Relaxed point defects in Ti3SiN2 (P63/mmc)

Each is one defect in a periodic cell, named by the atoms that it adds and removes. Nearby atoms may have rearranged, and its site needn't be the most stable one. Unless it was free, the lattice is the bulk crystal's, which may come from another functional.

One interstitial Al atom (AlN36Si18Ti54), relaxed in r2SCAN with the lattice free:
109
Lattice="8.9469 0.006 0 4.4683 -7.7498 0 0 0 -17.8082" pbc="T T T"
Ti 4.493 -7.739 -17.775
Ti 7.483 -7.737 -17.764
Ti 10.471 -7.732 -17.787
Ti 3.013 -5.161 -17.795
Ti 5.989 -5.144 -17.756
Ti 8.972 -5.144 -17.773
Ti 1.514 -2.566 -17.79
Ti 4.501 -2.559 -17.797
Ti 7.475 -2.561 -17.783
N 8.976 -6.873 -16.551
N 11.953 -6.867 -16.565
N 4.496 -4.283 -16.561
N 10.469 -4.286 -16.558
N 3.007 -1.709 -16.559
N 5.989 -1.703 -16.569
N 8.974 -1.704 -16.564
N 5.985 -6.874 -16.547
N 7.483 -4.281 -16.548
Ti 4.494 -6.008 -15.369
Ti 7.48 -6.01 -15.355
Ti 10.467 -6.008 -15.365
Ti 3.011 -3.429 -15.375
Ti 5.988 -3.421 -15.368
Ti 8.975 -3.423 -15.367
Ti 1.519 -0.849 -15.363
Ti 4.503 -0.848 -15.371
Ti 7.482 -0.841 -15.382
Si 4.484 -7.733 -13.362
Si 7.487 -7.739 -13.362
Si 10.461 -7.738 -13.362
Si 3.011 -5.138 -13.362
Si 5.982 -5.144 -13.362
Si 8.974 -5.145 -13.362
Si 1.526 -2.583 -13.362
Si 4.488 -2.563 -13.362
Si 7.485 -2.556 -13.362
Ti 4.494 -6.008 -11.355
Ti 7.48 -6.01 -11.369
Ti 10.467 -6.008 -11.359
Ti 5.988 -3.421 -11.355
Ti 8.975 -3.423 -11.357
Ti 1.519 -0.849 -11.361
Ti 4.503 -0.848 -11.352
Ti 3.011 -3.429 -11.348
Ti 7.482 -0.841 -11.341
N 5.985 -6.874 -10.177
N 8.976 -6.873 -10.173
N 11.953 -6.867 -10.158
N 4.496 -4.283 -10.162
N 7.483 -4.281 -10.175
N 10.469 -4.286 -10.165
N 3.007 -1.709 -10.164
N 5.989 -1.703 -10.155
N 8.974 -1.704 -10.159
Ti 7.483 -7.737 -8.96
Ti 5.989 -5.144 -8.968
Ti 8.972 -5.144 -8.951
Ti 4.493 -7.739 -8.948
Ti 10.471 -7.732 -8.937
Ti 3.013 -5.161 -8.928
Ti 1.514 -2.566 -8.934
Ti 4.501 -2.559 -8.927
Ti 7.475 -2.561 -8.941
N 7.487 -6.006 -7.77
N 4.497 -6.008 -7.716
N 10.491 -6.013 -7.717
N 3.008 -3.429 -7.68
N 5.981 -3.402 -7.715
N 8.974 -3.431 -7.718
N 1.503 -0.86 -7.733
N 4.498 -0.845 -7.703
N 7.481 -0.844 -7.713
Ti 6.035 -6.858 -6.641
Ti 8.972 -6.834 -6.592
Ti 7.461 -4.315 -6.59
Ti 11.975 -6.876 -6.452
Ti 4.52 -4.285 -6.479
Ti 10.462 -4.307 -6.49
Ti 2.972 -1.682 -6.471
Ti 8.962 -1.735 -6.501
Ti 5.969 -1.69 -6.443
Si 7.844 -7.725 -4.458
Si 10.301 -7 -4.458
Si 5.859 -5.478 -4.458
Si 3.119 -5.053 -4.458
Si 8.799 -4.896 -4.458
Si 6.83 -3.137 -4.458
Si 10.47 -2.726 -4.458
Si 4.301 -2.559 -4.458
Si 7.51 -0.889 -4.458
Al 0.833 -0.232 -4.458
Ti 11.975 -6.876 -2.463
Ti 5.969 -1.69 -2.472
Ti 4.52 -4.285 -2.436
Ti 10.462 -4.307 -2.426
Ti 2.972 -1.682 -2.445
Ti 8.962 -1.735 -2.415
Ti 6.035 -6.858 -2.274
Ti 8.972 -6.834 -2.323
Ti 7.461 -4.315 -2.325
N 4.497 -6.008 -1.2
N 10.491 -6.013 -1.198
N 3.008 -3.429 -1.235
N 5.981 -3.402 -1.2
N 8.974 -3.431 -1.197
N 1.503 -0.86 -1.182
N 4.498 -0.845 -1.212
N 7.481 -0.844 -1.203
N 7.487 -6.006 -1.145
